Relaxed point defects in SnSb4Te7 (P-3m1)

Each is one defect in a periodic cell, named by the atoms that it adds and removes. Nearby atoms may have rearranged, and its site needn't be the most stable one. Unless it was free, the lattice is the bulk crystal's, which may come from another functional.

One Te vacancy (Sb28Sn7Te48, charge +2), loosely relaxed in r2SCAN+rVV10:
83
Lattice="8.6318 7.4754 0 10.7898 -3.7377 0 -4.3159 0 -24.2513" pbc="T T T"
Sn 6.473 -3.73 -24.231
Sn -0.007 0.005 -24.226
Sn 4.317 0.008 -24.229
Sn 8.637 -0.002 -24.227
Sn 2.164 3.736 -24.228
Sn 6.48 3.741 -24.23
Sn 10.793 3.738 -24.227
Te 4.311 -2.491 -22.336
Te -2.163 1.247 -22.341
Te 2.156 1.246 -22.332
Te 6.467 1.247 -22.329
Te 10.788 1.24 -22.329
Te 4.323 4.987 -22.337
Te 8.635 4.987 -22.331
Sb 2.16 -1.264 -20.361
Sb 6.474 -1.258 -20.374
Sb 0.002 2.487 -20.369
Sb 4.314 2.48 -20.375
Sb 8.635 2.483 -20.374
Sb 12.957 2.479 -20.371
Sb 6.482 6.214 -20.357
Te 0.002 -0.038 -18.681
Te 4.32 -0.024 -18.699
Te 8.62 -0.024 -18.706
Te 2.146 3.708 -18.703
Te 6.468 3.716 -18.703
Te 10.79 3.705 -18.701
Te 15.095 3.698 -18.685
Te 8.63 -2.432 -15.854
Te 8.641 5.018 -15.867
Te 4.347 -2.463 -15.826
Te 10.783 1.249 -15.837
Te 2.177 1.276 -15.812
Te 6.456 1.267 -15.842
Te 4.297 4.982 -15.818
Sb 8.591 2.445 -14.262
Sb 6.441 6.286 -14.256
Sb 2.234 -1.229 -14.218
Sb 6.486 -1.251 -14.103
Sb 10.77 -1.179 -14.122
Sb 4.268 2.456 -14.074
Sb 13.013 2.471 -14.096
Te 4.299 -0.003 -12.18
Te 8.659 0.026 -12.178
Te 15.1 3.711 -12.206
Te -0.073 -0.003 -12.061
Te 12.939 -0.001 -12.144
Te 6.486 3.709 -12.066
Te 10.85 3.778 -12.038
Sb 8.808 -2.562 -10.256
Sb 6.487 1.416 -10.3
Sb 2.239 1.248 -10.163
Sb 12.796 4.853 -10.227
Sb 4.282 5.032 -10.154
Sb 10.758 1.185 -10.131
Sb 8.629 4.979 -10.049
Te 10.811 -1.316 -8.489
Te 4.334 2.52 -8.516
Te 8.61 2.456 -8.47
Te 12.888 2.46 -8.469
Te 6.481 6.23 -8.47
Te 10.797 6.19 -8.466
Te 0.007 0.039 -5.518
Te 4.354 0.015 -5.536
Te 8.603 0.02 -5.532
Te 12.949 0.037 -5.521
Te 6.477 3.772 -5.517
Te 10.789 3.773 -5.516
Te 15.112 3.813 -5.543
Sb 2.165 1.258 -3.857
Sb 10.782 1.262 -3.855
Sb 15.11 1.278 -3.853
Sb 8.629 -2.473 -3.843
Sb 6.479 1.253 -3.841
Sb 8.631 5.002 -3.85
Sb 12.955 5.003 -3.844
Te 6.475 -1.244 -1.859
Te 10.796 -1.241 -1.864
Te 4.313 2.508 -1.863
Te 8.638 2.5 -1.859
Te 12.943 2.491 -1.864
Te 17.257 2.489 -1.864
Te 10.791 6.237 -1.862

One Te vacancy (Sb28Sn7Te48, charge -2), relaxed in r2SCAN+rVV10:
83
Lattice="8.6318 7.4754 0 10.7898 -3.7377 0 -4.3159 0 -24.2513" pbc="T T T"
Sn 6.474 3.729 -24.248
Te 4.326 -2.498 -22.367
Te -2.157 1.242 -22.367
Te 2.162 1.232 -22.368
Te 6.472 1.234 -22.364
Te 10.783 1.237 -22.354
Te 4.314 4.979 -22.376
Te 8.64 4.992 -22.365
Sb 2.177 -1.27 -20.365
Sb 6.477 -1.275 -20.364
Sb 0.003 2.463 -20.358
Sb 4.322 2.476 -20.363
Sb 8.629 2.49 -20.38
Sb 12.935 2.48 -20.367
Sb 6.466 6.199 -20.366
Te 0.014 -0.063 -18.703
Te 4.325 -0.028 -18.689
Te 8.631 -0.023 -18.698
Te 2.157 3.694 -18.695
Te 6.465 3.711 -18.691
Te 10.781 3.699 -18.696
Te 15.098 3.694 -18.702
Te 8.714 -2.493 -15.891
Te 4.28 5.038 -15.768
Te 12.971 4.98 -15.839
Te 2.181 1.247 -15.741
Te 6.49 1.326 -15.725
Te 10.777 1.299 -15.716
Te 8.65 4.985 -15.742
Sb 6.559 -1.729 -14.151
Sb 12.909 2.459 -14.2
Sb 2.044 -1.246 -14.106
Sb 10.894 -1.213 -13.963
Sb 4.413 2.371 -13.992
Sb 8.535 2.624 -14.022
Sb 5.899 6.665 -13.988
Te -0.019 -0.014 -12.189
Te 12.941 0.041 -12.158
Te 4.386 -0.072 -12.139
Te 8.646 -0.026 -12.106
Te 6.405 3.819 -12.126
Te 10.806 3.77 -12.077
Sb 10.69 1.239 -10.305
Sb 6.376 1.377 -10.266
Sb 2.261 1.133 -10.233
Sb 13.496 4.583 -10.249
Sb 8.737 5.004 -10.163
Sb 8.691 -2.433 -10.069
Sb 15.017 1.789 -10.134
Te 6.522 -1.292 -8.491
Te 10.816 -1.286 -8.545
Te 2.143 -1.242 -8.526
Te 4.303 2.415 -8.535
Te 8.607 2.503 -8.527
Te 12.867 2.497 -8.37
Te 6.451 6.249 -8.433
Te 0.009 0.035 -5.566
Te 4.322 0.018 -5.572
Te 8.636 0.036 -5.561
Te 12.948 0.018 -5.562
Te 6.464 3.76 -5.568
Te 10.775 3.788 -5.558
Te 15.112 3.775 -5.552
Sb 8.648 -2.487 -3.891
Sb 2.162 1.243 -3.882
Sb 6.466 1.252 -3.898
Sb 10.787 1.268 -3.896
Sb 15.102 1.267 -3.894
Sb 8.613 5.002 -3.893
Sb 12.951 5.006 -3.893
Te 6.472 -1.255 -1.883
Te 10.798 -1.246 -1.901
Te 4.317 2.492 -1.897
Te 8.628 2.495 -1.891
Te 12.949 2.486 -1.887
Te 17.253 2.488 -1.89
Te 10.781 6.215 -1.892
Sn 4.318 0 -0.012
Sn 8.635 -0.003 -0.01
Sn 12.95 -0.004 -0.002
Sn 6.469 3.731 0.002
Sn 15.098 3.735 -0.004
Sn 8.639 7.469 0.001

One Te vacancy (Sb28Sn7Te48, charge -1, atomic moments summing to 0.5 μB), relaxed in r2SCAN+rVV10:
83
Lattice="8.6318 7.4754 0 10.7898 -3.7377 0 -4.3159 0 -24.2513" pbc="T T T"
Te 4.31 -2.498 -22.366
Te -2.175 1.242 -22.369
Te 2.139 1.237 -22.376
Te 6.454 1.231 -22.371
Te 10.771 1.238 -22.364
Te 4.296 4.98 -22.365
Te 8.617 4.986 -22.366
Sb 2.159 -1.263 -20.378
Sb 6.47 -1.268 -20.362
Sb -0.006 2.476 -20.369
Sb 4.315 2.474 -20.378
Sb 8.632 2.479 -20.389
Sb 12.946 2.472 -20.369
Sb 6.47 6.212 -20.38
Te -0.008 -0.05 -18.712
Te 4.299 -0.028 -18.704
Te 8.634 -0.019 -18.693
Te 2.14 3.697 -18.704
Te 6.458 3.688 -18.71
Te 10.744 3.709 -18.706
Te 15.083 3.691 -18.701
Te 8.67 -2.462 -15.872
Te 12.898 4.994 -15.866
Te 4.32 4.936 -15.816
Te 6.491 1.192 -15.708
Te 2.165 1.265 -15.746
Te 10.874 1.385 -15.656
Te 8.518 5.057 -15.658
Sb 6.476 -1.366 -14.297
Sb 2.133 -1.2 -14.06
Sb 13.137 2.501 -14.103
Sb 6.296 6.319 -14.1
Sb 10.866 -1.172 -14.029
Sb 4.347 2.395 -13.96
Sb 8.647 2.56 -13.88
Te 4.344 -0.074 -12.151
Te -0.011 0.002 -12.178
Te 12.958 0.05 -12.175
Te 8.633 -0.017 -12.131
Te 6.414 3.791 -12.115
Te 10.818 3.762 -12.105
Sb 10.7 1.242 -10.269
Sb 13.578 4.525 -10.307
Sb 2.26 1.155 -10.195
Sb 6.401 1.33 -10.188
Sb 15.041 1.735 -10.155
Sb 8.739 5.047 -10.189
Sb 8.673 -2.487 -10.074
Te 10.789 -1.288 -8.554
Te 6.495 -1.316 -8.492
Te 2.144 -1.243 -8.536
Te 4.309 2.438 -8.524
Te 8.598 2.491 -8.527
Te 12.864 2.495 -8.398
Te 6.471 6.248 -8.434
Te -0.004 0.04 -5.555
Te 4.304 0.021 -5.554
Te 8.622 0.033 -5.552
Te 12.93 0.021 -5.563
Te 6.454 3.766 -5.561
Te 10.763 3.787 -5.552
Te 15.099 3.776 -5.545
Sb 8.64 -2.484 -3.877
Sb 2.152 1.243 -3.868
Sb 6.461 1.251 -3.886
Sb 10.782 1.272 -3.891
Sb 15.09 1.265 -3.892
Sb 8.606 5.006 -3.886
Sb 12.944 5.008 -3.883
Te 6.457 -1.253 -1.889
Te 10.777 -1.244 -1.897
Te 4.302 2.495 -1.896
Te 8.617 2.494 -1.892
Te 12.932 2.49 -1.892
Te 17.236 2.489 -1.893
Te 10.765 6.22 -1.896
Sn 4.308 0.002 -0.012
Sn 8.624 -0.001 -0.001
Sn 12.946 0.003 -0.005
Sn 6.465 3.728 -0.003
Sn 10.783 3.727 0
Sn 15.094 3.739 -0.002
Sn 19.413 3.738 -0.004

One Sb vacancy (Sb27Sn7Te49, charge -3), relaxed in r2SCAN+rVV10:
83
Lattice="8.6318 7.4754 0 10.7898 -3.7377 0 -4.3159 0 -24.2513" pbc="T T T"
Sn -0.089 0.017 -24.155
Sn 4.329 0.004 -24.202
Sn 8.63 0.001 -24.21
Sn 15.103 3.738 -24.198
Sn 6.51 3.653 -24.139
Sn 10.837 3.822 -24.135
Te 4.337 -2.472 -22.362
Te -2.189 1.25 -22.371
Te 2.173 1.244 -22.386
Te 6.488 1.196 -22.372
Te 10.787 1.24 -22.389
Te 4.306 4.978 -22.388
Te 8.614 4.988 -22.396
Sb 2.227 -1.204 -20.329
Sb 4.29 2.351 -20.327
Sb 8.649 2.395 -20.319
Sb -0.108 2.544 -20.337
Sb 13.055 2.524 -20.31
Sb 6.389 6.248 -20.317
Te 4.321 -0.062 -18.759
Te 8.579 -0.032 -18.787
Te -0.065 -0.002 -18.72
Te 2.165 3.684 -18.747
Te 6.472 3.666 -18.719
Te 10.823 3.743 -18.713
Te 15.109 3.733 -18.735
Te 4.332 -2.465 -15.813
Te 8.625 -2.462 -15.816
Te 2.155 1.267 -15.817
Te 6.485 1.258 -15.818
Te 10.81 1.27 -15.813
Te 4.318 4.995 -15.814
Te 8.64 5.01 -15.803
Sb 10.804 -1.257 -14.119
Sb 2.159 -1.24 -14.114
Sb 6.475 -1.246 -14.109
Sb 4.32 2.5 -14.121
Sb 8.636 2.485 -14.112
Sb 12.934 2.483 -14.122
Sb 6.457 6.232 -14.114
Te -0.006 -0.001 -12.146
Te 4.314 -0.002 -12.137
Te 8.63 0.002 -12.135
Te 2.159 3.729 -12.139
Te 6.472 3.725 -12.147
Te 10.79 3.738 -12.15
Te 15.109 3.743 -12.137
Sb 8.622 -2.493 -10.173
Sb 2.157 1.248 -10.174
Sb 6.479 1.239 -10.181
Sb 10.792 1.242 -10.167
Sb 4.317 4.979 -10.172
Sb 8.637 4.981 -10.166
Sb 12.948 4.99 -10.174
Te 6.461 -1.276 -8.471
Te 10.783 -1.267 -8.474
Te 4.308 2.471 -8.482
Te 8.623 2.464 -8.479
Te 12.944 2.47 -8.482
Te 6.472 6.201 -8.479
Te 10.777 6.197 -8.474
Te 0.013 0.04 -5.558
Te 4.319 0.026 -5.555
Te 8.632 0.024 -5.556
Te 12.961 0.039 -5.552
Te 6.483 3.783 -5.551
Te 10.791 3.761 -5.539
Te 15.107 3.76 -5.535
Sb 6.488 1.248 -3.853
Sb 10.822 1.265 -3.853
Sb 8.613 -2.456 -3.842
Sb 2.149 1.225 -3.846
Sb 15.098 1.245 -3.835
Sb 8.617 5.007 -3.845
Sb 12.944 4.995 -3.843
Te 10.789 -1.251 -1.918
Te 6.489 -1.244 -1.931
Te 4.325 2.491 -1.912
Te 8.631 2.49 -1.919
Te 12.936 2.484 -1.928
Te 17.265 2.499 -1.906
Te 10.786 6.241 -1.915
Sn 6.473 3.739 -0.002

One Sn vacancy (Sb28Sn6Te49, charge -2), relaxed in r2SCAN+rVV10:
83
Lattice="8.6318 7.4754 0 10.7898 -3.7377 0 -4.3159 0 -24.2513" pbc="T T T"
Te 4.356 -2.511 -22.37
Te -2.207 1.21 -22.373
Te 2.154 1.247 -22.406
Te 10.783 1.243 -22.381
Te 6.478 1.253 -22.386
Te 4.31 5.048 -22.372
Te 8.632 4.979 -22.381
Sb 2.266 -1.302 -20.475
Sb -0.102 2.392 -20.475
Sb 4.279 2.61 -20.492
Sb 6.441 -1.239 -20.4
Sb 8.626 2.484 -20.394
Sb 12.963 2.459 -20.391
Sb 6.498 6.226 -20.387
Te 2.156 3.711 -18.752
Te -0.016 -0.027 -18.732
Te 4.311 -0.026 -18.746
Te 8.623 -0.032 -18.731
Te 6.461 3.698 -18.728
Te 10.783 3.707 -18.732
Te 15.098 3.722 -18.724
Te 4.324 -2.467 -15.784
Te 8.634 -2.47 -15.791
Te 2.162 1.271 -15.79
Te 6.478 1.268 -15.788
Te 10.801 1.271 -15.784
Te 4.322 5.013 -15.781
Te 8.636 5.012 -15.783
Sb 2.155 -1.244 -14.095
Sb 6.476 -1.245 -14.098
Sb 10.786 -1.249 -14.096
Sb 4.313 2.494 -14.091
Sb 8.634 2.492 -14.098
Sb 12.947 2.5 -14.082
Sb 6.461 6.227 -14.087
Te 0.003 -0.001 -12.128
Te 4.318 0 -12.127
Te 8.633 0.001 -12.126
Te 2.158 3.738 -12.127
Te 6.472 3.736 -12.127
Te 10.788 3.739 -12.126
Te 15.103 3.74 -12.124
Sb 8.645 -2.488 -10.165
Sb 2.159 1.24 -10.171
Sb 6.473 1.247 -10.154
Sb 10.792 1.244 -10.161
Sb 4.32 4.987 -10.157
Sb 8.63 4.984 -10.155
Sb 12.951 4.983 -10.157
Te 6.469 -1.274 -8.469
Te 10.784 -1.275 -8.471
Te 4.304 2.468 -8.468
Te 8.628 2.47 -8.464
Te 12.943 2.466 -8.463
Te 6.472 6.208 -8.461
Te 10.782 6.206 -8.47
Te 0.007 0.013 -5.527
Te 4.32 0.031 -5.519
Te 8.645 0.038 -5.524
Te 12.949 0.026 -5.5
Te 6.483 3.769 -5.522
Te 10.792 3.764 -5.507
Te 15.122 3.763 -5.521
Sb 8.609 -2.488 -3.871
Sb 2.14 1.279 -3.86
Sb 6.479 1.255 -3.862
Sb 8.664 4.976 -3.854
Sb 10.827 1.128 -3.762
Sb 15.205 1.344 -3.781
Sb 12.838 5.04 -3.782
Te 10.795 -1.31 -1.887
Te 6.472 -1.243 -1.876
Te 4.323 2.493 -1.877
Te 8.627 2.483 -1.871
Te 12.951 2.49 -1.852
Te 17.312 2.528 -1.884
Te 10.749 6.247 -1.887
Sn 4.261 0.016 -0.004
Sn 8.644 -0.045 -0.004
Sn 12.924 -0.043 0.002
Sn 15.161 3.721 -0.007
Sn 6.498 3.782 -0.012
Sn 10.775 3.78 -0.001

One interstitial Te atom (Sb28Sn7Te50, charge -2), loosely relaxed in r2SCAN+rVV10:
85
Lattice="8.6318 7.4754 0 10.7898 -3.7377 0 -4.3159 0 -24.2513" pbc="T T T"
Te 4.07 -2.515 -22.879
Te -1.934 1.201 -22.896
Te 2.181 1.304 -22.563
Te 10.839 1.32 -22.585
Te 6.5 1.183 -22.495
Te 4.313 5.061 -22.534
Te 8.574 5.063 -22.478
Te 6.481 -2.151 -20.741
Sb 2.141 -1.136 -20.569
Sb 0.005 2.618 -20.597
Sb 8.653 2.585 -20.572
Sb 4.352 2.565 -20.542
Sb 6.244 6.58 -20.398
Sb 13.223 2.866 -20.336
Te 2.115 3.798 -18.979
Te -0.021 0.06 -18.907
Te 6.531 3.736 -18.916
Te 10.819 3.863 -18.88
Te 8.948 0.207 -18.689
Te 4.008 0.262 -18.653
Sb 6.482 -1.409 -18.091
Te 15.13 2.934 -18.054
Te 8.614 4.955 -15.679
Te 8.644 -2.554 -15.628
Te 2.123 1.237 -15.618
Te 6.463 1.198 -15.63
Te 10.857 1.239 -15.645
Te 12.925 4.92 -15.634
Te 4.31 4.745 -15.519
Sb 2.108 -1.303 -13.969
Sb 8.662 2.428 -13.97
Sb 6.463 -1.327 -13.918
Sb 10.785 -1.301 -13.936
Sb 4.291 2.347 -13.854
Sb 12.932 2.379 -13.891
Sb 6.459 6.098 -13.905
Te -0.009 -0.053 -12.018
Te 8.617 -0.05 -12.006
Te 2.146 3.646 -11.974
Te 6.482 3.64 -11.988
Te 10.787 3.666 -12.018
Te 15.124 3.669 -11.98
Te 4.298 -0.137 -11.949
Sb 8.625 -2.552 -10.052
Sb 6.468 1.154 -10.054
Sb 2.152 1.159 -10.015
Sb 10.782 1.181 -10.029
Sb 4.306 4.901 -10.026
Sb 8.627 4.916 -10.038
Sb 12.947 4.907 -10.024
Te 10.784 -1.319 -8.361
Te 4.317 2.391 -8.363
Te 8.607 2.421 -8.38
Te 6.477 6.151 -8.38
Te 6.463 -1.364 -8.349
Te 12.941 2.377 -8.346
Te 10.768 6.115 -8.336
Te 0.055 0.002 -5.723
Te 4.331 0.007 -5.697
Te 8.608 0.005 -5.735
Te 12.953 -0.012 -5.689
Te 15.109 3.732 -5.731
Te 6.474 3.781 -5.67
Te 10.781 3.755 -5.71
Sb 8.643 -2.465 -4.052
Sb 2.161 1.207 -4.017
Sb 6.488 1.253 -4.023
Sb 10.782 1.259 -4.025
Sb 15.077 1.264 -4.018
Sb 8.636 4.995 -4
Sb 12.959 4.965 -4.044
Te 6.565 -1.28 -2.2
Te 12.835 2.463 -2.172
Te 10.797 -1.239 -2.102
Te 4.347 2.505 -2.086
Te 8.637 2.512 -2.107
Te 17.223 2.501 -2.094
Te 10.818 6.194 -2.079
Sn 0.018 0.038 -0.258
Sn 4.415 0 -0.304
Sn 8.666 0.027 -0.169
Sn 6.478 3.814 -0.169
Sn 14.964 3.77 -0.243
Sn 13.001 0.061 -0.121
Sn 10.765 3.68 -0.005

One interstitial Sb atom (Sb29Sn7Te49, charge +3), relaxed in r2SCAN+rVV10:
85
Lattice="8.6318 7.4754 0 10.7898 -3.7377 0 -4.3159 0 -24.2513" pbc="T T T"
Te -2.179 1.208 -22.496
Te 2.187 1.225 -22.5
Te 10.786 1.265 -22.495
Te 8.641 4.995 -22.454
Te 4.32 -2.501 -22.426
Te 6.49 1.22 -22.444
Te 4.307 4.982 -22.449
Sb 0.021 2.487 -20.813
Sb 2.254 -1.274 -20.485
Sb 6.451 -1.335 -20.5
Sb 4.439 2.378 -20.529
Sb 12.914 2.532 -20.517
Sb 8.671 2.595 -20.533
Sb 6.358 6.167 -20.507
Te -0.011 -0.058 -18.88
Te 8.618 -0.006 -18.9
Te 2.165 3.684 -18.929
Te 4.35 -0.062 -18.786
Te 6.478 3.692 -18.812
Te 10.796 3.733 -18.803
Te 15.075 3.679 -18.796
Sb 0.004 2.456 -17.246
Te 6.445 1.299 -15.664
Te 4.34 5.032 -15.664
Te 8.622 4.978 -15.661
Te 10.795 1.291 -15.567
Te 12.938 5.006 -15.641
Te 8.606 -2.457 -15.51
Te 2.175 1.238 -15.537
Sb 8.546 2.505 -13.962
Sb 2.111 -1.362 -13.921
Sb 6.348 -1.157 -13.919
Sb 13.036 2.522 -13.942
Sb 4.346 2.576 -13.937
Sb 6.495 6.172 -13.938
Sb 10.764 -1.25 -13.646
Te -0.006 -0.026 -11.969
Te 4.295 0.022 -12.01
Te 8.597 0.024 -11.963
Te 12.961 0.027 -11.964
Te 6.47 3.742 -12.031
Te 10.779 3.72 -12.002
Te 15.11 3.736 -12.004
Sb 12.944 4.988 -10.091
Sb 8.629 -2.481 -10.022
Sb 6.42 1.243 -9.977
Sb 10.774 1.249 -10.025
Sb 2.151 1.272 -10.007
Sb 4.314 5.029 -10.004
Sb 8.666 4.963 -9.975
Te 2.159 -1.263 -8.356
Te 6.444 -1.256 -8.354
Te 12.946 2.49 -8.367
Te 10.774 -1.272 -8.345
Te 4.289 2.493 -8.317
Te 8.619 2.452 -8.319
Te 6.482 6.224 -8.329
Te 0.012 0.011 -5.609
Te 4.333 0.023 -5.615
Te 8.639 0.026 -5.612
Te 12.953 0.024 -5.615
Te 6.475 3.766 -5.621
Te 10.804 3.754 -5.599
Te 15.119 3.765 -5.611
Sb 2.166 1.246 -3.971
Sb 10.785 1.245 -3.956
Sb 6.491 1.27 -3.97
Sb 8.637 4.994 -3.956
Sb 12.974 4.984 -3.967
Sb 8.639 -2.496 -3.945
Sb 15.109 1.253 -3.947
Te 10.803 -1.269 -1.978
Te 6.488 -1.24 -1.976
Te 4.319 2.498 -1.956
Te 8.645 2.478 -1.958
Te 12.949 2.485 -1.958
Te 17.255 2.483 -1.976
Te 10.788 6.216 -1.953
Sn 8.686 -0.001 -0.167
Sn 15.067 3.77 -0.163
Sn 8.644 7.421 -0.152
Sn 4.325 -0.004 -0.127
Sn 12.955 -0.028 -0.146
Sn 6.483 3.716 -0.135
Sn 10.801 3.738 -0.073

One interstitial Sn atom (Sb28Sn8Te49, charge +4), loosely relaxed in r2SCAN+rVV10:
85
Lattice="8.6318 7.4754 0 10.7898 -3.7377 0 -4.3159 0 -24.2513" pbc="T T T"
Te 4.347 -2.554 -22.453
Te -2.161 1.231 -22.483
Te 4.302 4.946 -22.459
Te 8.628 5.028 -22.456
Te 2.164 1.221 -22.447
Te 6.461 1.22 -22.427
Te 10.728 1.188 -22.433
Sb 2.408 -1.356 -20.606
Sb 6.469 -1.206 -20.604
Sb 12.723 2.299 -20.601
Sb 0.113 2.409 -20.603
Sb 8.56 2.708 -20.63
Sb 6.382 6.142 -20.607
Sb 4.309 2.454 -20.419
Te 8.608 0.045 -18.851
Te 10.764 3.684 -18.871
Te 0.066 -0.169 -18.837
Te 4.354 -0.078 -18.812
Te 14.985 3.623 -18.836
Te 2.106 3.651 -18.802
Te 6.455 3.736 -18.822
Sn 8.626 -2.56 -17.848
Te 2.175 1.314 -15.664
Te 10.842 1.292 -15.651
Te 4.344 5.029 -15.653
Te 4.288 -2.408 -15.645
Te 6.458 1.266 -15.638
Te 8.615 4.993 -15.644
Te 8.636 -2.379 -15.145
Sb 2.096 -1.226 -13.994
Sb 4.335 2.536 -14.014
Sb 8.647 2.471 -13.978
Sb 12.974 2.549 -13.994
Sb 6.213 -1.109 -13.781
Sb 11.057 -1.087 -13.832
Sb 6.48 6.051 -13.815
Te 0.006 0.027 -11.976
Te 8.623 0.025 -11.977
Te 4.235 0.075 -11.974
Te 13.02 0.075 -11.984
Te 6.482 3.696 -11.999
Te 15.099 3.749 -11.969
Te 10.797 3.759 -12.018
Sb 8.635 -2.471 -10.077
Sb 10.769 1.291 -10.078
Sb 8.673 5.023 -10.094
Sb 12.952 4.994 -10.069
Sb 6.492 1.211 -9.986
Sb 2.104 1.309 -9.953
Sb 4.381 5.043 -9.955
Te 6.469 -1.27 -8.357
Te 2.141 -1.242 -8.375
Te 8.637 2.484 -8.376
Te 12.942 2.512 -8.368
Te 10.758 -1.23 -8.345
Te 4.309 2.493 -8.317
Te 6.508 6.225 -8.345
Te 0.001 0.021 -5.64
Te 4.315 0.014 -5.619
Te 8.618 0.019 -5.632
Te 12.947 0.038 -5.603
Te 15.12 3.747 -5.645
Te 6.491 3.757 -5.614
Te 10.802 3.764 -5.632
Sb 8.605 -2.504 -3.991
Sb 10.766 1.242 -3.978
Sb 2.159 1.251 -3.999
Sb 6.472 1.261 -3.986
Sb 8.66 4.996 -3.997
Sb 12.97 4.956 -3.987
Sb 15.122 1.253 -3.95
Te 10.784 -1.27 -1.962
Te 4.301 2.489 -1.959
Te 12.946 2.477 -1.96
Te 6.472 -1.274 -1.942
Te 8.616 2.484 -1.94
Te 17.267 2.478 -1.94
Te 10.812 6.191 -1.926
Sn 12.864 -0.062 -0.164
Sn 8.65 -0.015 -0.174
Sn 6.458 3.701 -0.154
Sn 15.106 3.711 -0.205
Sn 8.705 7.404 -0.15
Sn 4.328 0.037 -0.149
Sn 10.777 3.718 -0.137

One interstitial Sn atom (Sb28Sn8Te49, charge +2), relaxed in r2SCAN+rVV10:
85
Lattice="8.6318 7.4754 0 10.7898 -3.7377 0 -4.3159 0 -24.2513" pbc="T T T"
Te 4.316 -2.503 -22.45
Te -2.173 1.212 -22.484
Te 2.177 1.22 -22.489
Te 10.782 1.264 -22.486
Te 4.299 4.97 -22.46
Te 8.635 4.986 -22.459
Te 6.49 1.221 -22.445
Sb 0.019 2.486 -20.79
Sb 2.22 -1.303 -20.481
Sb 6.428 -1.317 -20.492
Sb 4.407 2.401 -20.518
Sb 12.939 2.525 -20.515
Sb 8.647 2.56 -20.508
Sb 6.387 6.169 -20.5
Te -0.016 -0.091 -18.902
Te 8.584 -0.001 -18.916
Te 2.198 3.715 -18.935
Te 4.323 -0.063 -18.786
Te 6.465 3.691 -18.804
Te 10.799 3.706 -18.8
Te 15.083 3.684 -18.795
Sn 0.006 2.476 -17.233
Te 6.466 1.293 -15.656
Te 4.332 5.021 -15.652
Te 8.627 4.998 -15.657
Te 10.794 1.328 -15.558
Te 12.949 5.008 -15.647
Te 8.586 -2.477 -15.513
Te 2.204 1.23 -15.525
Sb 8.565 2.532 -13.958
Sb 2.141 -1.331 -13.934
Sb 6.379 -1.186 -13.925
Sb 4.361 2.547 -13.938
Sb 13.015 2.527 -13.943
Sb 6.477 6.181 -13.939
Sb 10.766 -1.247 -13.648
Te -0.001 -0.021 -11.977
Te 4.301 0.019 -12.011
Te 8.605 0.032 -11.975
Te 12.961 0.025 -11.972
Te 10.788 3.73 -11.995
Te 15.115 3.742 -11.997
Te 6.477 3.751 -12.006
Sb 12.947 4.993 -10.09
Sb 8.636 -2.47 -10.037
Sb 2.157 1.267 -10.025
Sb 6.425 1.256 -9.99
Sb 10.784 1.262 -10.044
Sb 4.329 5.026 -10.007
Sb 8.658 4.962 -9.998
Te 2.155 -1.26 -8.372
Te 10.782 -1.263 -8.365
Te 6.451 -1.25 -8.369
Te 12.95 2.486 -8.375
Te 8.618 2.45 -8.333
Te 4.291 2.489 -8.328
Te 6.486 6.232 -8.346
Te 0.009 0.012 -5.605
Te 4.333 0.022 -5.616
Te 8.639 0.028 -5.61
Te 12.952 0.018 -5.613
Te 6.478 3.77 -5.625
Te 10.797 3.754 -5.599
Te 15.114 3.763 -5.609
Sb 2.166 1.244 -3.962
Sb 6.484 1.266 -3.962
Sb 8.632 4.992 -3.952
Sb 12.964 4.984 -3.961
Sb 8.636 -2.494 -3.94
Sb 10.787 1.244 -3.95
Sb 15.108 1.247 -3.95
Te 10.802 -1.266 -1.98
Te 6.488 -1.239 -1.98
Te 4.312 2.489 -1.962
Te 8.641 2.475 -1.963
Te 12.954 2.484 -1.959
Te 17.254 2.478 -1.977
Te 10.786 6.214 -1.959
Sn 4.316 -0.014 -0.113
Sn 8.679 -0.011 -0.146
Sn 12.954 -0.024 -0.127
Sn 6.476 3.716 -0.121
Sn 10.795 3.73 -0.076
Sn 15.079 3.768 -0.141
Sn 8.629 7.426 -0.137
